Relaxed surfaces of SbTbTe (P4/nmm)

Miller indices refer to the conventional cell with roughly a = 4.2 Å, c = 9.3 Å. A slab's termination, or an adsorbate's site, needn't be the most stable one. Unless it was free, the lattice is the bulk crystal's, which may come from another functional.

A (001) slab (4 Sb, 4 Tb and 4 Te atoms), relaxed in r2SCAN+rVV10:
12
Lattice="4.2469 0 0 0 4.2469 0 0 0 31.6457" pbc="T T F"
Te 3.185 3.185 7.593
Tb 1.062 1.062 8.639
Sb 3.185 1.062 11.186
Sb 1.062 3.185 11.186
Tb 3.185 3.185 13.742
Te 1.062 1.062 14.678
Te 3.185 3.185 16.967
Tb 1.062 1.062 17.904
Sb 3.185 1.062 20.46
Sb 1.062 3.185 20.46
Tb 3.185 3.185 23.007
Te 1.062 1.062 24.053
